Relaxed structures: Fm-3m TiN(100) on Fm-3m TiC(100)

1 cell of TiN(100) on 1 of TiC(100), with [01-1] along [011]; the film is strained by +2.2% and +2.2% in the plane and −0.7% along its normal. The learned potential PET-MAD placed the film on the substrate, for up to three pairs of terminations. DFT then relaxed up to 6 Å on each side of the interface, with the rest of the substrate held and the rest of the film rigid, and the same atoms of each slab alone.

The strained slab of Fm-3m TiN(100) alone (6 N and 6 Ti atoms), relaxed in r2SCAN+rVV10:
12
Lattice="3.0589 0 0 0 3.0589 0 0 0 24" pbc="T T F"
N 0.001 3.057 6.759
Ti 1.53 1.527 6.912
N 1.53 1.528 8.86
Ti 0.001 3.057 8.919
Ti 1.531 1.528 10.953
N 0.001 3.057 10.989
N 1.532 1.527 13.036
Ti 3.058 3.057 13.06
Ti 1.531 1.526 15.128
N 0.003 3.056 15.148
Ti 0.003 3.055 17.108
N 1.535 1.528 17.268
